Relaxed structures from a DFT study of Y on Ru's site at the I2 stacking fault on (0001) in Ru (P63/mmc)

They can include metastable forms and reference structures, such as a clean host or a free molecule. Learned potentials proposed many of the starting structures, and made any amorphous part.

A guest at one site (Ru143Y), relaxed in r2SCAN:
144
Lattice="8.1128 -4.6839 0 0 9.3679 0 -1.3521 -0.7807 25.6536" pbc="T T T"
Ru 6.764 -3.903 2.076
Ru 2.706 -1.56 2.074
Ru 5.411 -1.561 2.077
Ru 1.353 0.781 2.093
Ru 4.057 0.781 2.076
Ru 6.762 0.781 2.079
Ru 0.002 3.123 2.074
Ru 2.705 3.123 2.076
Ru 5.409 3.123 2.075
Ru 1.354 5.466 2.077
Ru 4.058 5.465 2.079
Ru 0.002 7.809 2.076
Ru 4.063 -2.342 4.204
Ru 6.765 -2.339 4.214
Ru 0.003 0.002 4.207
Ru 2.71 0.001 4.209
Ru 5.417 0.001 4.202
Ru 1.356 2.346 4.209
Ru 4.06 2.344 4.214
Ru 6.761 2.341 4.203
Ru 0.003 4.69 4.204
Ru 2.71 4.69 4.202
Ru 5.408 4.684 4.203
Ru 1.357 7.028 4.214
Ru 6.753 -3.896 6.324
Ru 2.704 -1.573 6.326
Ru 1.353 0.781 6.348
Ru 4.067 0.787 6.328
Ru 6.762 0.781 6.344
Ru -0.01 3.128 6.326
Ru 2.715 3.128 6.328
Ru 5.401 3.118 6.349
Ru 4.058 5.466 6.344
Ru 0.002 7.796 6.324
Ru 5.418 -1.566 6.351
Ru 1.353 5.475 6.351
Ru -0.033 -0.019 8.391
Ru 2.741 -0.018 8.395
Ru 5.413 -0.002 8.45
Ru 6.76 2.344 8.449
Ru 1.355 2.383 8.395
Ru 2.705 4.689 8.45
Ru 5.41 4.682 8.449
Ru 6.789 -2.355 8.483
Ru 4.063 -2.341 8.45
Ru 4.035 2.33 8.479
Ru 0.004 4.689 8.45
Ru 1.354 7.057 8.483
Ru 6.624 -3.919 10.615
Ru 2.773 -1.671 10.616
Ru 5.402 -1.566 10.591
Ru 4.174 0.764 10.615
Ru 6.749 0.776 10.595
Ru 5.399 3.117 10.591
Ru -0.061 3.237 10.616
Ru 2.749 3.233 10.615
Ru 1.345 5.461 10.591
Ru 4.046 5.457 10.595
Ru -0.081 7.696 10.615
Y 1.34 0.774 10.701
Ru 4.016 -0.751 12.813
Ru 6.765 -0.802 12.848
Ru 5.393 1.582 12.845
Ru 1.357 3.854 12.813
Ru 4.067 3.879 12.845
Ru 6.816 3.935 12.815
Ru 2.688 6.26 12.848
Ru 5.439 -3.1 12.851
Ru 2.792 1.612 12.945
Ru 0.035 6.261 12.851
Ru 1.363 -0.876 12.953
Ru -0.077 1.618 12.953
Ru 4.05 -2.341 14.983
Ru 6.738 -2.332 15.002
Ru -0.009 -0.005 14.997
Ru 2.71 -0.004 14.999
Ru 5.402 0.003 14.984
Ru 1.352 2.349 14.999
Ru 6.764 2.343 14.982
Ru 4.073 2.351 15.001
Ru -0.003 4.678 14.983
Ru 2.703 4.677 14.984
Ru 5.411 4.686 14.982
Ru 1.35 7.001 15.002
Ru 5.403 -3.124 17.099
Ru 1.351 -0.781 17.107
Ru 4.058 -0.782 17.092
Ru 6.758 -0.775 17.097
Ru -0.001 1.561 17.107
Ru 2.703 1.561 17.11
Ru 5.413 1.561 17.096
Ru 1.352 3.905 17.092
Ru 4.058 3.908 17.096
Ru 6.759 3.902 17.091
Ru -0.004 6.241 17.099
Ru 2.707 6.24 17.097
Ru 4.053 -2.344 19.235
Ru 6.755 -2.343 19.227
Ru -0.007 -0.004 19.235
Ru 2.703 -0.004 19.233
Ru 5.405 -0.002 19.236
Ru 1.348 2.342 19.233
Ru 4.054 2.34 19.227
Ru 6.757 2.341 19.235
Ru -0.003 4.682 19.235
Ru 2.701 4.682 19.236
Ru 5.406 4.681 19.235
Ru 1.348 7.021 19.227
Ru 5.408 -3.123 21.364
Ru 1.351 -0.782 21.361
Ru 4.055 -0.781 21.358
Ru 6.758 -0.782 21.36
Ru -0.002 1.561 21.361
Ru 2.704 1.561 21.363
Ru 5.406 1.56 21.36
Ru 1.351 3.903 21.358
Ru 4.054 3.902 21.36
Ru 6.76 3.903 21.36
Ru -0.001 6.245 21.364
Ru 2.702 6.244 21.36
Ru 4.054 -2.343 23.485
Ru 6.758 -2.343 23.481
Ru -0.002 -0.001 23.485
Ru 2.703 -0.001 23.482
Ru 5.405 -0.001 23.488
Ru 1.35 2.341 23.482
Ru 4.054 2.341 23.482
Ru 6.759 2.341 23.484
Ru -0.002 4.683 23.485
Ru 2.701 4.682 23.488
Ru 5.406 4.683 23.484
Ru 1.35 7.024 23.481
Ru 5.412 -3.121 25.61
Ru -1.348 -0.779 25.603
Ru 1.353 -0.779 25.604
Ru 4.059 -0.779 25.606
Ru 6.762 -0.779 25.607
Ru 0.002 1.561 25.604
Ru 2.706 1.562 25.611
Ru 5.411 1.562 25.608
Ru 1.355 3.904 25.606
Ru 4.058 3.905 25.608
Ru 0.003 6.248 25.61
Ru 2.706 6.246 25.607

A guest at one site (Ru143Y), relaxed in r2SCAN:
144
Lattice="8.1128 -4.6839 0 0 9.3679 0 -1.3521 -0.7807 25.6536" pbc="T T T"
Ru 6.761 -3.902 2.078
Ru 2.705 -1.559 2.078
Ru 5.409 -1.559 2.069
Ru 1.356 0.783 2.078
Ru 4.06 0.783 2.068
Ru 6.762 0.78 2.068
Ru 0.002 3.122 2.078
Ru 2.708 3.124 2.068
Ru 5.412 3.125 2.078
Ru 1.354 5.464 2.069
Ru 4.057 5.466 2.068
Ru 0.001 7.806 2.078
Ru 4.057 -2.337 4.21
Ru 6.768 -2.324 4.189
Ru 0.004 0.002 4.223
Ru 2.721 -0.007 4.189
Ru 5.413 0.003 4.203
Ru 4.063 2.346 4.209
Ru 6.751 2.338 4.19
Ru 1.355 2.36 4.189
Ru 0.004 4.682 4.21
Ru 2.709 4.687 4.203
Ru 5.4 4.677 4.19
Ru 1.371 7.023 4.189
Ru 6.726 -3.881 6.279
Ru 5.4 -1.556 6.335
Ru 1.391 0.803 6.279
Ru 4.065 0.787 6.334
Ru 6.762 0.772 6.336
Ru 2.714 3.127 6.334
Ru 1.352 5.455 6.335
Ru 4.05 5.47 6.336
Ru 0.002 7.766 6.279
Ru 2.69 -1.553 6.353
Ru 0 3.106 6.353
Ru 5.425 3.132 6.354
Ru 4.059 -2.34 8.464
Ru 6.727 -2.276 8.466
Ru 2.783 -0.001 8.467
Ru 5.412 0.001 8.476
Ru 4.058 2.343 8.463
Ru 6.725 2.281 8.468
Ru 1.391 2.411 8.467
Ru 0.003 4.685 8.464
Ru 2.707 4.686 8.476
Ru 5.338 4.683 8.468
Ru 1.393 6.964 8.466
Y 0.004 0.003 8.568
Ru 2.66 -1.551 10.588
Ru 5.381 -1.576 10.619
Ru 4.049 0.802 10.62
Ru 6.772 0.762 10.621
Ru -0.013 3.079 10.588
Ru 2.719 3.106 10.62
Ru 5.429 3.134 10.59
Ru 1.326 5.448 10.619
Ru 4.046 5.484 10.621
Ru 6.647 -3.848 10.748
Ru -0.009 7.681 10.748
Ru 1.451 0.837 10.752
Ru 1.35 -0.772 12.848
Ru 0.006 1.555 12.848
Ru 5.401 -3.11 12.858
Ru 4.073 -0.768 12.859
Ru 6.758 -0.773 12.856
Ru 2.722 1.571 12.852
Ru 5.421 1.556 12.858
Ru 1.371 3.911 12.859
Ru 4.058 3.917 12.858
Ru 6.778 3.913 12.851
Ru 0.007 6.233 12.858
Ru 2.71 6.239 12.856
Ru 4.045 -2.337 14.986
Ru 6.755 -2.343 14.994
Ru -0.002 -0.001 14.99
Ru 2.705 -0.001 14.993
Ru 5.406 -0.002 14.976
Ru 1.352 2.343 14.993
Ru 4.062 2.345 14.987
Ru 6.758 2.338 14.993
Ru -0.002 4.672 14.986
Ru 2.701 4.682 14.976
Ru 5.404 4.684 14.993
Ru 1.349 7.021 14.994
Ru 5.406 -3.122 17.092
Ru 1.352 -0.783 17.095
Ru 4.056 -0.779 17.099
Ru 6.757 -0.781 17.097
Ru -0.002 1.562 17.095
Ru 2.705 1.562 17.09
Ru 5.408 1.559 17.097
Ru 1.353 3.902 17.099
Ru 4.055 3.904 17.097
Ru 6.758 3.902 17.095
Ru -0.001 6.242 17.092
Ru 2.703 6.242 17.097
Ru 4.052 -2.343 19.226
Ru 6.756 -2.347 19.23
Ru -0.006 -0.003 19.226
Ru 2.699 -0.001 19.226
Ru 5.404 -0.003 19.223
Ru 1.349 2.338 19.226
Ru 4.054 2.341 19.228
Ru 6.758 2.34 19.229
Ru -0.003 4.681 19.226
Ru 2.7 4.681 19.223
Ru 5.406 4.682 19.229
Ru 1.346 7.024 19.23
Ru 5.407 -3.122 21.354
Ru 1.351 -0.782 21.355
Ru 4.055 -0.781 21.356
Ru 6.759 -0.782 21.355
Ru -0.001 1.561 21.355
Ru 2.703 1.561 21.353
Ru 5.407 1.56 21.356
Ru 1.351 3.902 21.356
Ru 4.054 3.902 21.356
Ru 6.76 3.903 21.361
Ru 0 6.243 21.354
Ru 2.702 6.244 21.355
Ru 4.055 -2.343 23.478
Ru 6.758 -2.344 23.481
Ru -0.003 -0.002 23.476
Ru 2.703 -0.001 23.479
Ru 5.407 -0.001 23.477
Ru 1.351 2.341 23.479
Ru 4.055 2.341 23.48
Ru 6.759 2.342 23.477
Ru -0.002 4.683 23.478
Ru 2.702 4.683 23.477
Ru 5.408 4.683 23.477
Ru 1.349 7.024 23.481
Ru 2.706 -3.121 25.6
Ru 5.412 -3.121 25.598
Ru -1.349 -0.779 25.616
Ru 1.353 -0.78 25.598
Ru 4.059 -0.779 25.603
Ru 0.002 1.562 25.598
Ru 2.708 1.563 25.599
Ru 5.412 1.565 25.599
Ru -1.35 3.904 25.6
Ru 1.355 3.905 25.603
Ru 4.061 3.904 25.599
Ru 0.003 6.248 25.598

A guest at one site (Ru143Y), relaxed in r2SCAN:
144
Lattice="8.1128 -4.6839 0 0 9.3679 0 -1.3521 -0.7807 25.6536" pbc="T T T"
Ru 6.748 -3.891 2.055
Ru 2.702 -1.579 2.054
Ru 5.413 -1.563 2.072
Ru 1.354 0.782 2.085
Ru 4.073 0.793 2.055
Ru 6.762 0.782 2.069
Ru -0.016 3.13 2.054
Ru 2.723 3.13 2.055
Ru 5.407 3.122 2.071
Ru 1.353 5.469 2.072
Ru 4.058 5.465 2.069
Ru 0.004 7.789 2.055
Ru -0.046 -0.027 4.123
Ru 2.758 -0.027 4.125
Ru 1.355 2.402 4.125
Ru 4.068 -2.34 4.201
Ru 6.78 -2.347 4.222
Ru 5.416 -0.003 4.2
Ru 4.047 2.337 4.222
Ru 6.757 2.345 4.2
Ru 0.007 4.693 4.201
Ru 2.705 4.692 4.2
Ru 5.409 4.679 4.2
Ru 1.357 7.045 4.222
Ru 6.681 -3.902 6.361
Ru 2.743 -1.631 6.362
Ru 5.408 -1.562 6.363
Y 1.353 0.781 6.351
Ru 4.136 0.782 6.362
Ru 6.761 0.78 6.366
Ru 5.409 3.123 6.365
Ru -0.041 3.191 6.362
Ru 2.745 3.19 6.362
Ru 1.351 5.464 6.363
Ru 4.056 5.465 6.366
Ru -0.039 7.737 6.361
Ru 4.068 -2.343 8.497
Ru 6.779 -2.349 8.477
Ru 5.417 -0.007 8.498
Ru 4.044 2.335 8.478
Ru 6.753 2.342 8.497
Ru 0.005 4.695 8.497
Ru 2.702 4.695 8.498
Ru 5.405 4.678 8.497
Ru 1.355 7.045 8.477
Ru -0.041 -0.024 8.566
Ru 2.747 -0.023 8.567
Ru 1.354 2.39 8.567
Ru 6.733 -3.907 10.646
Ru 2.702 -1.585 10.647
Ru 5.401 -1.566 10.619
Ru 1.342 0.775 10.601
Ru 4.069 0.776 10.647
Ru 6.75 0.774 10.627
Ru -0.021 3.132 10.647
Ru 2.707 3.136 10.647
Ru 5.399 3.117 10.622
Ru 1.345 5.461 10.619
Ru 4.045 5.459 10.627
Ru -0.018 7.784 10.646
Ru 4.062 -0.774 12.85
Ru 1.36 3.905 12.85
Ru 5.42 -3.119 12.856
Ru 1.361 -0.783 12.859
Ru 6.773 -0.776 12.855
Ru 0.003 1.57 12.859
Ru 2.72 1.57 12.86
Ru 5.414 1.566 12.853
Ru 4.063 3.905 12.853
Ru 6.776 3.912 12.851
Ru 0.009 6.253 12.856
Ru 2.715 6.253 12.855
Ru 4.054 -2.342 14.984
Ru 6.758 -2.343 14.982
Ru -0.001 -0.001 14.983
Ru 2.702 -0.001 14.981
Ru 5.407 -0.001 14.985
Ru 1.35 2.341 14.981
Ru 4.055 2.341 14.982
Ru 6.76 2.341 14.984
Ru -0.002 4.682 14.984
Ru 2.703 4.683 14.985
Ru 5.407 4.683 14.984
Ru 1.35 7.024 14.982
Ru 5.408 -3.124 17.091
Ru 1.351 -0.78 17.089
Ru 4.056 -0.78 17.088
Ru 6.759 -0.78 17.089
Ru 0 1.56 17.089
Ru 2.703 1.561 17.09
Ru 5.409 1.56 17.088
Ru 1.352 3.903 17.088
Ru 4.056 3.904 17.088
Ru 6.761 3.903 17.088
Ru -0.001 6.245 17.091
Ru 2.704 6.244 17.089
Ru 4.053 -2.343 19.221
Ru 6.757 -2.344 19.22
Ru -0.005 -0.003 19.227
Ru 2.701 -0.002 19.221
Ru 5.404 -0.003 19.222
Ru 1.349 2.34 19.221
Ru 4.053 2.34 19.219
Ru 6.757 2.341 19.222
Ru -0.003 4.681 19.221
Ru 2.699 4.681 19.222
Ru 5.406 4.682 19.222
Ru 1.348 7.024 19.22
Ru 5.407 -3.123 21.35
Ru 1.35 -0.781 21.348
Ru 4.055 -0.781 21.348
Ru 6.759 -0.781 21.348
Ru -0.001 1.56 21.348
Ru 5.408 1.561 21.348
Ru 1.351 3.902 21.348
Ru 4.055 3.903 21.348
Ru 6.76 3.903 21.348
Ru -0.001 6.244 21.35
Ru 2.703 6.244 21.348
Ru 2.703 1.561 21.35
Ru 4.055 -2.343 23.47
Ru 6.757 -2.344 23.468
Ru -0.002 -0.001 23.484
Ru 2.701 0 23.469
Ru 5.407 -0.001 23.473
Ru 1.35 2.339 23.469
Ru 4.054 2.34 23.469
Ru 6.76 2.342 23.469
Ru -0.002 4.683 23.47
Ru 2.702 4.683 23.473
Ru 5.408 4.684 23.469
Ru 1.349 7.024 23.468
Ru 5.411 -3.121 25.599
Ru 1.357 -0.781 25.599
Ru 4.061 -0.78 25.593
Ru 6.763 -0.776 25.593
Ru 0.002 1.566 25.599
Ru 2.706 1.563 25.598
Ru 5.408 1.561 25.592
Ru 1.355 3.907 25.593
Ru 4.056 3.903 25.592
Ru 6.761 3.904 25.599
Ru 0.002 6.247 25.599
Ru 2.709 6.245 25.593

A guest at one site (Ru143Y), relaxed in r2SCAN:
144
Lattice="8.1128 -4.6839 0 0 9.3679 0 -1.3521 -0.7807 25.6536" pbc="T T T"
Ru 6.682 -3.9 2.088
Ru 2.744 -1.631 2.088
Ru 5.409 -1.56 2.088
Y 1.353 0.781 2.097
Ru 4.137 0.783 2.089
Ru 6.762 0.782 2.089
Ru 5.411 3.124 2.087
Ru -0.041 3.192 2.088
Ru 2.747 3.191 2.089
Ru 1.353 5.464 2.088
Ru 4.058 5.465 2.089
Ru -0.037 7.737 2.088
Ru 4.068 -2.34 4.246
Ru 6.781 -2.347 4.223
Ru 5.416 -0.004 4.247
Ru 4.047 2.336 4.224
Ru 6.757 2.345 4.246
Ru 0.008 4.693 4.246
Ru 2.705 4.693 4.247
Ru 5.41 4.68 4.246
Ru 1.357 7.046 4.223
Ru -0.045 -0.026 4.324
Ru 2.757 -0.027 4.323
Ru 1.355 2.401 4.323
Ru 6.748 -3.891 6.397
Ru 2.701 -1.578 6.399
Ru 5.413 -1.563 6.377
Ru 1.354 0.782 6.368
Ru 4.071 0.793 6.397
Ru 6.762 0.781 6.382
Ru -0.016 3.129 6.399
Ru 2.722 3.129 6.397
Ru 5.406 3.121 6.378
Ru 1.353 5.47 6.377
Ru 4.057 5.465 6.382
Ru 0.004 7.789 6.397
Ru 4.061 -2.342 8.495
Ru 6.762 -2.341 8.49
Ru 0.001 0 8.489
Ru 2.708 0.001 8.49
Ru 5.413 -0.001 8.495
Ru 1.355 2.345 8.49
Ru 4.059 2.344 8.491
Ru 6.76 2.342 8.495
Ru 0.002 4.688 8.495
Ru 2.706 4.688 8.495
Ru 5.408 4.683 8.495
Ru 1.354 7.027 8.49
Ru 6.753 -3.912 10.626
Ru 2.697 -1.566 10.627
Ru 5.398 -1.563 10.624
Ru 1.341 0.774 10.603
Ru 4.049 0.771 10.625
Ru 6.751 0.775 10.618
Ru -0.008 3.119 10.627
Ru 2.692 3.121 10.625
Ru 5.401 3.118 10.627
Ru 1.345 5.456 10.624
Ru 4.046 5.459 10.618
Ru -0.012 7.805 10.626
Ru 5.422 -3.116 12.846
Ru 1.364 -0.78 12.843
Ru 4.064 -0.778 12.837
Ru 6.772 -0.78 12.841
Ru 0.007 1.572 12.843
Ru 2.715 1.568 12.846
Ru 5.413 1.57 12.84
Ru 1.358 3.908 12.837
Ru 4.067 3.903 12.84
Ru 6.768 3.908 12.838
Ru 0.013 6.254 12.846
Ru 2.711 6.255 12.841
Ru 4.055 -2.343 14.97
Ru 6.759 -2.344 14.969
Ru -0.002 -0.001 14.972
Ru 2.702 0 14.97
Ru 5.406 -0.001 14.97
Ru 1.35 2.34 14.97
Ru 4.054 2.34 14.968
Ru 6.759 2.34 14.97
Ru -0.002 4.683 14.97
Ru 2.702 4.682 14.97
Ru 5.406 4.684 14.97
Ru 1.35 7.025 14.969
Ru 5.408 -3.124 17.078
Ru 1.35 -0.78 17.075
Ru 4.056 -0.781 17.075
Ru 6.759 -0.781 17.076
Ru -0.001 1.559 17.075
Ru 2.703 1.561 17.079
Ru 5.409 1.56 17.075
Ru 1.352 3.903 17.075
Ru 4.055 3.904 17.075
Ru 6.761 3.904 17.073
Ru -0.001 6.245 17.078
Ru 2.703 6.243 17.076
Ru 4.053 -2.344 19.206
Ru 6.756 -2.346 19.205
Ru -0.004 -0.002 19.225
Ru 2.699 -0.002 19.206
Ru 5.405 -0.002 19.209
Ru 1.348 2.338 19.206
Ru 4.052 2.339 19.204
Ru 6.758 2.341 19.206
Ru -0.004 4.682 19.206
Ru 2.701 4.682 19.209
Ru 5.406 4.682 19.206
Ru 1.347 7.024 19.205
Ru 5.406 -3.123 21.342
Ru 1.353 -0.783 21.34
Ru 4.058 -0.782 21.333
Ru 6.759 -0.778 21.334
Ru -0.001 1.564 21.34
Ru 2.703 1.561 21.341
Ru 5.404 1.558 21.334
Ru 1.351 3.906 21.333
Ru 4.052 3.901 21.334
Ru 6.757 3.901 21.341
Ru -0.002 6.244 21.342
Ru 2.705 6.242 21.334
Ru 6.741 -2.337 23.448
Ru 2.716 0.01 23.449
Ru 1.367 2.347 23.449
Ru 6.762 2.323 23.449
Ru 5.393 4.695 23.449
Ru 1.346 7.007 23.448
Ru 4.058 -2.345 23.47
Ru -0.002 -0.001 23.476
Ru 5.406 -0.002 23.465
Ru 4.051 2.339 23.469
Ru -0.002 4.687 23.47
Ru 2.702 4.683 23.465
Ru 1.4 -0.807 25.517
Ru 0.001 1.616 25.517
Ru 6.717 3.878 25.516
Ru 2.714 -3.123 25.59
Ru 5.427 -3.129 25.612
Ru 4.063 -0.785 25.589
Ru 2.692 1.554 25.611
Ru 5.404 1.562 25.589
Ru -1.347 3.912 25.59
Ru 1.351 3.911 25.589
Ru 4.054 3.899 25.589
Ru 0.003 6.264 25.612

A guest at one site (Ru143Y), relaxed in r2SCAN:
144
Lattice="8.1128 -4.6839 0 0 9.3679 0 -1.3521 -0.7807 25.6536" pbc="T T T"
Ru 2.691 -1.554 2.089
Ru 5.402 -1.56 2.112
Ru 4.061 0.788 2.112
Ru 6.765 0.775 2.113
Ru 0 3.107 2.089
Ru 2.713 3.123 2.112
Ru 5.423 3.131 2.089
Ru 1.35 5.458 2.112
Ru 4.054 5.472 2.113
Ru 6.714 -3.874 2.188
Ru 1.401 0.809 2.189
Ru 0.002 7.751 2.188
Ru 4.057 -2.338 4.238
Ru 0.003 0.002 4.227
Ru 5.412 0.002 4.242
Ru 4.063 2.346 4.24
Ru 0.004 4.682 4.238
Ru 2.708 4.686 4.242
Ru 6.768 -2.321 4.26
Ru 2.723 -0.01 4.259
Ru 6.746 2.337 4.258
Ru 1.353 2.363 4.259
Ru 5.397 4.674 4.258
Ru 1.374 7.022 4.26
Ru 6.759 -3.902 6.376
Ru 2.705 -1.56 6.376
Ru 5.407 -1.559 6.382
Ru 1.354 0.782 6.377
Ru 4.06 0.782 6.383
Ru 6.76 0.778 6.383
Ru 0.001 3.123 6.376
Ru 2.708 3.125 6.383
Ru 5.409 3.123 6.375
Ru 1.354 5.462 6.382
Ru 4.054 5.466 6.383
Ru 0.001 7.804 6.376
Ru 4.057 -2.34 8.489
Ru 6.764 -2.34 8.49
Ru 0.002 0.001 8.476
Ru 2.706 0 8.489
Ru 5.41 0.001 8.487
Ru 1.353 2.343 8.489
Ru 4.06 2.344 8.49
Ru 6.762 2.345 8.489
Ru 0.002 4.684 8.489
Ru 2.706 4.685 8.487
Ru 5.412 4.684 8.489
Ru 1.355 7.027 8.49
Ru 6.748 -3.904 10.615
Ru 2.693 -1.567 10.612
Ru 5.4 -1.568 10.614
Ru 1.345 0.777 10.617
Ru 4.047 0.777 10.615
Ru 6.754 0.777 10.616
Ru -0.011 3.115 10.612
Ru 2.697 3.116 10.615
Ru 5.399 3.117 10.612
Ru 1.342 5.461 10.614
Ru 4.05 5.46 10.616
Ru -0.007 7.797 10.615
Ru 5.416 -3.117 12.834
Ru 1.36 -0.774 12.835
Ru 4.069 -0.773 12.838
Ru 6.768 -0.771 12.836
Ru 0.01 1.564 12.835
Ru 2.71 1.564 12.832
Ru 5.419 1.564 12.836
Ru 1.365 3.91 12.838
Ru 4.064 3.911 12.836
Ru 6.774 3.911 12.844
Ru 0.009 6.249 12.834
Ru 2.716 6.246 12.836
Ru 4.054 -2.342 14.963
Ru 6.759 -2.343 14.965
Ru -0.003 -0.002 14.963
Ru 2.703 -0.001 14.963
Ru 5.407 -0.001 14.963
Ru 1.35 2.341 14.963
Ru 4.055 2.341 14.964
Ru 6.759 2.343 14.962
Ru -0.001 4.682 14.963
Ru 2.703 4.683 14.963
Ru 5.408 4.682 14.962
Ru 1.35 7.025 14.965
Ru 5.409 -3.123 17.066
Ru 1.351 -0.781 17.067
Ru 4.056 -0.781 17.07
Ru 6.76 -0.782 17.068
Ru -0.001 1.561 17.067
Ru 2.704 1.561 17.067
Ru 5.408 1.562 17.067
Ru 1.352 3.903 17.07
Ru 4.057 3.903 17.067
Ru 6.76 3.903 17.085
Ru 0 6.245 17.066
Ru 2.703 6.245 17.068
Ru 4.05 -2.342 19.2
Ru 6.757 -2.346 19.208
Ru -0.001 -0.001 19.208
Ru 2.703 -0.001 19.199
Ru 5.405 -0.005 19.2
Ru 1.351 2.341 19.199
Ru 4.054 2.341 19.208
Ru 6.757 2.337 19.208
Ru -0.003 4.679 19.2
Ru 2.698 4.683 19.2
Ru 5.402 4.683 19.208
Ru 1.347 7.025 19.208
Ru 5.409 -3.105 21.319
Ru 1.366 -0.793 21.319
Ru 4.055 -0.781 21.334
Ru 6.759 -0.785 21.34
Ru -0.003 1.58 21.319
Ru 2.705 1.562 21.339
Ru 5.39 1.553 21.321
Ru 1.351 3.902 21.334
Ru 4.04 3.892 21.321
Ru 6.759 3.902 21.349
Ru 0.016 6.237 21.319
Ru 2.7 6.246 21.34
Ru 0.044 0.025 23.385
Ru 6.759 2.287 23.387
Ru 5.361 4.71 23.387
Ru 6.757 -2.361 23.483
Ru 4.047 -2.342 23.461
Ru 2.706 0.004 23.461
Ru 5.408 -0.008 23.461
Ru 1.356 2.341 23.461
Ru 4.068 2.349 23.482
Ru -0.005 4.676 23.461
Ru 2.697 4.688 23.461
Ru 1.334 7.033 23.483
Ru 2.708 -3.122 25.613
Ru 5.373 -3.051 25.613
Y -1.35 -0.78 25.619
Ru 1.434 -0.782 25.613
Ru 4.059 -0.779 25.613
Ru 5.37 1.496 25.612
Ru 0.039 1.632 25.613
Ru 2.705 1.562 25.613
Ru -1.349 3.906 25.613
Ru 1.354 3.905 25.613
Ru 3.98 3.903 25.612
Ru 0.044 6.179 25.613
